Relaxed structures from a DFT study of ScCp adsorbed on Al/Sc-terminated Al3Sc(111) precovered with 13.8 Al per nm²

They can include metastable forms and reference structures, such as a clean host or a free molecule. Learned potentials proposed many of the starting structures, and made any amorphous part.

A slab (Al64C5H5Sc17), relaxed in rev-vdW-DF2 with the first 32 atoms held:
91
Lattice="11.5808 0 0 -5.7904 10.0292 0 0 0 27.5" pbc="T T F"
Sc 0 0 6
Al 2.895 0 6
Sc 5.79 0 6
Al 8.686 0 6
Al -1.448 2.507 6
Al 1.448 2.507 6
Al 4.343 2.507 6
Al 7.238 2.507 6
Sc -2.895 5.015 6
Al 0 5.015 6
Sc 2.895 5.015 6
Al 5.79 5.015 6
Al -4.343 7.522 6
Al -1.448 7.522 6
Al 1.448 7.522 6
Al 4.343 7.522 6
Al 1.448 0.836 8.364
Al 4.343 0.836 8.364
Al 7.238 0.836 8.364
Al 10.133 0.836 8.364
Sc 0 3.343 8.364
Al 2.895 3.343 8.364
Sc 5.79 3.343 8.364
Al 8.686 3.343 8.364
Al -1.448 5.85 8.364
Al 1.448 5.85 8.364
Al 4.343 5.85 8.364
Al 7.238 5.85 8.364
Sc -2.895 8.358 8.364
Al 0 8.358 8.364
Sc 2.895 8.358 8.364
Al 5.79 8.358 8.364
Al -0.005 1.692 10.73
Sc 2.89 1.673 10.74
Al 5.79 1.689 10.746
Sc 8.683 1.675 10.741
Al -1.455 4.184 10.73
Al 1.43 4.175 10.735
Al 4.345 4.178 10.735
Al 7.22 4.174 10.747
Al -2.9 6.702 10.747
Sc -0.006 6.686 10.743
Al 2.892 6.706 10.743
Al -4.341 9.192 10.732
Al -1.463 9.184 10.746
Al 1.45 9.191 10.737
Al 4.323 9.186 10.74
Sc 5.783 6.692 10.781
Sc -0.009 0.024 13.029
Sc 2.874 5.014 13.043
Sc 5.785 0.005 13.059
Sc 8.669 5.023 13.064
Al 2.891 0.003 13.173
Al -1.454 2.52 13.171
Al 1.435 2.517 13.183
Al 4.334 2.506 13.165
Al 7.237 2.505 13.188
Al -0.014 5.015 13.174
Al 5.784 4.999 13.212
Al -4.329 7.534 13.213
Al -1.452 7.528 13.199
Al 1.452 7.531 13.186
Al 4.318 7.535 13.231
Al 2.892 10.017 13.183
Al 7.306 0.795 15.533
Al 1.472 0.898 15.517
Al 10.122 0.896 15.524
Al 2.863 3.287 15.517
Al 8.675 3.294 15.524
Al 4.276 5.741 15.502
Al 1.389 5.837 15.526
Al -1.419 5.871 15.527
Al 0.038 8.314 15.536
Al 5.845 8.498 15.46
Al 4.319 0.821 15.554
Al 7.253 5.817 15.613
Al 5.849 3.228 15.661
Al 0.018 3.332 15.695
Al -2.812 8.329 15.723
Al 3.011 8.288 15.815
Sc 5.548 6.875 17.718
H 5.022 3.972 18.862
H 3.026 5.743 19.225
C 5.131 4.981 19.255
C 4.078 5.914 19.446
H 7.333 5.139 19.623
C 6.347 5.597 19.652
C 4.641 7.111 19.962
C 6.046 6.917 20.088
H 4.095 8.017 20.219
H 6.762 7.646 20.463

A slab (Al64C5H5Sc17), relaxed in rev-vdW-DF2 with the first 32 atoms held:
91
Lattice="11.5808 0 0 -5.7904 10.0292 0 0 0 27.5" pbc="T T F"
Sc 0 0 6
Al 2.895 0 6
Sc 5.79 0 6
Al 8.686 0 6
Al -1.448 2.507 6
Al 1.448 2.507 6
Al 4.343 2.507 6
Al 7.238 2.507 6
Sc -2.895 5.015 6
Al 0 5.015 6
Sc 2.895 5.015 6
Al 5.79 5.015 6
Al -4.343 7.522 6
Al -1.448 7.522 6
Al 1.448 7.522 6
Al 4.343 7.522 6
Al 1.448 0.836 8.364
Al 4.343 0.836 8.364
Al 7.238 0.836 8.364
Al 10.133 0.836 8.364
Sc 0 3.343 8.364
Al 2.895 3.343 8.364
Sc 5.79 3.343 8.364
Al 8.686 3.343 8.364
Al -1.448 5.85 8.364
Al 1.448 5.85 8.364
Al 4.343 5.85 8.364
Al 7.238 5.85 8.364
Sc -2.895 8.358 8.364
Al 0 8.358 8.364
Sc 2.895 8.358 8.364
Al 5.79 8.358 8.364
Al -0.006 1.692 10.729
Sc 2.89 1.673 10.739
Al 5.79 1.689 10.746
Sc 8.683 1.675 10.742
Al -1.456 4.184 10.73
Al 1.429 4.174 10.734
Al 4.345 4.178 10.735
Al 7.22 4.175 10.748
Al -2.9 6.702 10.748
Sc -0.005 6.686 10.744
Al 2.892 6.706 10.743
Al -4.341 9.192 10.732
Al -1.463 9.184 10.747
Al 1.449 9.191 10.737
Al 4.323 9.186 10.74
Sc 5.783 6.692 10.78
Sc -0.011 0.025 13.029
Sc 2.873 5.014 13.041
Sc 5.784 0.004 13.06
Sc 8.667 5.024 13.066
Al 2.89 0.003 13.171
Al -1.455 2.521 13.172
Al 1.434 2.517 13.181
Al 4.334 2.506 13.164
Al 7.234 2.505 13.191
Al -0.015 5.015 13.175
Al 5.783 5 13.212
Al -4.33 7.534 13.212
Al -1.452 7.527 13.2
Al 1.452 7.531 13.187
Al 4.318 7.535 13.23
Al 2.89 10.017 13.186
Al 7.304 0.797 15.535
Al 1.472 0.899 15.515
Al 10.119 0.898 15.525
Al 2.858 3.287 15.511
Al 8.67 3.297 15.526
Al 4.274 5.738 15.494
Al 1.388 5.834 15.527
Al -1.422 5.872 15.528
Al 0.047 8.313 15.538
Al 5.853 8.5 15.458
Al 4.32 0.826 15.553
Al 7.245 5.828 15.623
Al 5.846 3.232 15.671
Al 0.011 3.332 15.695
Al -2.8 8.335 15.717
Al 3.019 8.288 15.819
Sc 5.499 6.891 17.717
H 3.617 4.597 18.776
H 6.26 4.221 19.193
C 4.309 5.326 19.191
C 5.699 5.126 19.418
C 3.982 6.644 19.615
H 2.995 7.101 19.57
C 6.229 6.318 19.98
C 5.168 7.255 20.105
H 7.267 6.483 20.263
H 5.249 8.265 20.503

A slab (Al64C5H5Sc17), relaxed in rev-vdW-DF2 with the first 32 atoms held:
91
Lattice="11.5808 0 0 -5.7904 10.0292 0 0 0 27.5" pbc="T T F"
Sc 0 0 6
Al 2.895 0 6
Sc 5.79 0 6
Al 8.686 0 6
Al -1.448 2.507 6
Al 1.448 2.507 6
Al 4.343 2.507 6
Al 7.238 2.507 6
Sc -2.895 5.015 6
Al 0 5.015 6
Sc 2.895 5.015 6
Al 5.79 5.015 6
Al -4.343 7.522 6
Al -1.448 7.522 6
Al 1.448 7.522 6
Al 4.343 7.522 6
Al 1.448 0.836 8.364
Al 4.343 0.836 8.364
Al 7.238 0.836 8.364
Al 10.133 0.836 8.364
Sc 0 3.343 8.364
Al 2.895 3.343 8.364
Sc 5.79 3.343 8.364
Al 8.686 3.343 8.364
Al -1.448 5.85 8.364
Al 1.448 5.85 8.364
Al 4.343 5.85 8.364
Al 7.238 5.85 8.364
Sc -2.895 8.358 8.364
Al 0 8.358 8.364
Sc 2.895 8.358 8.364
Al 5.79 8.358 8.364
Al 5.79 1.688 10.739
Sc 8.678 1.677 10.742
Al -1.454 4.181 10.746
Al 1.421 4.17 10.738
Al 4.347 4.173 10.728
Al 7.223 4.172 10.744
Al -2.894 6.698 10.741
Al 2.886 6.702 10.732
Sc 5.776 6.687 10.734
Al -4.342 9.195 10.732
Al -1.459 9.188 10.746
Al 1.446 9.196 10.741
Al -0.005 1.687 10.754
Sc 2.892 1.679 10.751
Sc -0.001 6.686 10.766
Al 4.327 9.194 10.752
Sc 2.871 5.013 13.017
Sc 5.792 0.022 13.069
Al 2.923 0.086 13.147
Sc 8.669 5.028 13.085
Al 7.158 7.457 13.073
Sc -5.77 10.018 13.083
Al 8.692 0.016 13.174
Al 1.411 2.541 13.196
Al 4.343 2.52 13.207
Al 7.227 2.522 13.199
Al 10.128 2.513 13.179
Al -0.017 5.041 13.237
Al 5.762 4.988 13.178
Al -1.448 7.538 13.221
Al 1.44 7.529 13.211
Al 4.291 7.525 13.187
Al -3.257 8.425 15.223
Al 7.277 0.849 15.532
Al 2.89 3.299 15.514
Al 8.654 3.329 15.544
Al 4.329 5.821 15.496
Al 5.594 8.279 15.546
Al 10.105 0.867 15.551
Al 1.387 1.008 15.555
Al 1.449 5.84 15.572
Al 7.145 5.8 15.591
Al 0.062 8.376 15.56
Al 4.268 0.698 15.714
Al 5.783 3.228 15.709
Al -0.038 3.433 15.714
Al -1.518 5.984 15.669
Al 2.868 8.326 15.719
Sc -1.906 8.2 17.628
H 0.893 7.524 18.885
C -0.099 7.794 19.24
H 5.784 0.001 19.323
H -1.103 5.804 19.466
C -1.152 6.888 19.543
C -0.572 9.113 19.475
C -1.915 9.025 19.924
C -2.277 7.65 19.964
H -2.558 9.864 20.184
H -3.242 7.25 20.27

A slab (Al64C5H5Sc17), relaxed in rev-vdW-DF2 with the first 32 atoms held:
91
Lattice="11.5808 0 0 -5.7904 10.0292 0 0 0 27.5" pbc="T T F"
Sc 0 0 6
Al 2.895 0 6
Sc 5.79 0 6
Al 8.686 0 6
Al -1.448 2.507 6
Al 1.448 2.507 6
Al 4.343 2.507 6
Al 7.238 2.507 6
Sc -2.895 5.015 6
Al 0 5.015 6
Sc 2.895 5.015 6
Al 5.79 5.015 6
Al -4.343 7.522 6
Al -1.448 7.522 6
Al 1.448 7.522 6
Al 4.343 7.522 6
Al 1.448 0.836 8.364
Al 4.343 0.836 8.364
Al 7.238 0.836 8.364
Al 10.133 0.836 8.364
Sc 0 3.343 8.364
Al 2.895 3.343 8.364
Sc 5.79 3.343 8.364
Al 8.686 3.343 8.364
Al -1.448 5.85 8.364
Al 1.448 5.85 8.364
Al 4.343 5.85 8.364
Al 7.238 5.85 8.364
Sc -2.895 8.358 8.364
Al 0 8.358 8.364
Sc 2.895 8.358 8.364
Al 5.79 8.358 8.364
Al -0.003 1.691 10.743
Al 5.785 1.688 10.747
Sc 8.68 1.671 10.743
Al -1.445 4.176 10.737
Al 1.428 4.171 10.74
Al 4.345 4.178 10.732
Al 7.223 4.169 10.746
Al -2.895 6.704 10.746
Sc -0.002 6.69 10.74
Al 2.89 6.706 10.73
Sc 5.785 6.688 10.74
Al -4.341 9.193 10.735
Al -1.465 9.189 10.747
Al 1.44 9.198 10.729
Al 4.325 9.189 10.735
Sc 2.888 1.677 10.781
Sc 11.559 -0.001 13.043
Sc 2.886 5.038 13.031
Sc 5.774 0.008 13.063
Sc 8.68 5.019 13.059
Al 8.672 0.001 13.173
Al -1.444 2.516 13.186
Al 1.423 2.52 13.231
Al 4.356 2.519 13.214
Al 7.233 2.513 13.199
Al -0.003 5.003 13.183
Al 5.786 5.017 13.173
Al -1.449 7.519 13.188
Al 1.442 7.534 13.171
Al 4.33 7.531 13.184
Al 7.229 7.521 13.165
Al -2.902 10.014 13.212
Al 1.379 0.729 15.5
Al 10.075 0.823 15.526
Al 7.268 0.856 15.526
Al 8.723 3.299 15.536
Al 2.948 3.481 15.463
Al -1.381 5.813 15.533
Al 1.436 5.91 15.524
Al 4.368 5.911 15.517
Al -0.01 8.308 15.523
Al 5.759 8.302 15.518
Al 4.361 0.802 15.611
Al 7.215 5.837 15.554
Al 5.874 3.315 15.722
Al -2.838 8.247 15.663
Al 2.914 8.346 15.695
Al 0.114 3.276 15.813
Sc 2.656 1.85 17.719
H -3.3 8.953 18.915
H 0.223 0.372 19.064
C -3.381 9.975 19.281
C 1.216 0.709 19.357
H 4.525 0.448 19.813
C 3.481 0.749 19.752
C 1.547 1.99 19.875
C 2.949 2.016 20.119
H 0.85 2.806 20.057
H 3.513 2.854 20.525

A slab (Al64C5H5Sc17), relaxed in rev-vdW-DF2 with the first 32 atoms held:
91
Lattice="11.5808 0 0 -5.7904 10.0292 0 0 0 27.5" pbc="T T F"
Sc 0 0 6
Al 2.895 0 6
Sc 5.79 0 6
Al 8.686 0 6
Al -1.448 2.507 6
Al 1.448 2.507 6
Al 4.343 2.507 6
Al 7.238 2.507 6
Sc -2.895 5.015 6
Al 0 5.015 6
Sc 2.895 5.015 6
Al 5.79 5.015 6
Al -4.343 7.522 6
Al -1.448 7.522 6
Al 1.448 7.522 6
Al 4.343 7.522 6
Al 1.448 0.836 8.364
Al 4.343 0.836 8.364
Al 7.238 0.836 8.364
Al 10.133 0.836 8.364
Sc 0 3.343 8.364
Al 2.895 3.343 8.364
Sc 5.79 3.343 8.364
Al 8.686 3.343 8.364
Al -1.448 5.85 8.364
Al 1.448 5.85 8.364
Al 4.343 5.85 8.364
Al 7.238 5.85 8.364
Sc -2.895 8.358 8.364
Al 0 8.358 8.364
Sc 2.895 8.358 8.364
Al 5.79 8.358 8.364
Al -0.008 1.688 10.732
Sc 2.881 1.672 10.734
Al 5.792 1.683 10.741
Al -1.449 4.182 10.741
Al 4.344 4.18 10.732
Al 7.226 4.174 10.746
Al -2.895 6.702 10.74
Sc -0.007 6.691 10.742
Al -4.339 9.187 10.728
Al -1.462 9.186 10.744
Al 1.442 9.195 10.746
Al 4.316 9.184 10.738
Sc 8.685 1.672 10.765
Al 1.432 4.18 10.752
Al 2.89 6.702 10.754
Sc 5.787 6.694 10.751
Sc 5.767 10.028 13.017
Sc 5.774 0.013 13.084
Al 4.264 2.443 13.075
Sc -2.895 5.036 13.07
Sc 2.915 5.004 13.083
Al 5.819 5.101 13.147
Al 8.669 0.026 13.236
Al 1.396 2.511 13.186
Al 7.238 2.523 13.22
Al 10.125 2.513 13.211
Al 0.006 5.03 13.173
Al -4.342 7.534 13.208
Al -1.458 7.536 13.199
Al 1.442 7.528 13.178
Al 4.306 7.556 13.196
Al -2.923 10.002 13.179
Al 5.432 3.414 15.224
Al 1.437 0.806 15.496
Al 2.702 3.265 15.546
Al -1.41 5.864 15.533
Al -0.031 8.344 15.544
Al 5.786 8.313 15.514
Al 4.254 0.789 15.593
Al 10.135 0.825 15.573
Al 8.746 3.359 15.561
Al 1.419 5.882 15.551
Al 4.282 6.023 15.555
Al 7.169 0.965 15.665
Al -0.026 3.311 15.713
Al 7.164 5.712 15.717
Al -2.901 8.245 15.709
Al 2.858 8.447 15.713
Sc 6.78 3.17 17.63
H 9.659 3.026 18.883
C 8.629 3.034 19.232
H 8.098 0.856 19.272
C 7.809 1.891 19.441
H 8.213 5.218 19.512
C 7.869 4.188 19.57
C 6.543 2.34 19.908
C 6.582 3.758 19.989
H 5.692 1.707 20.155
H 5.765 4.404 20.31
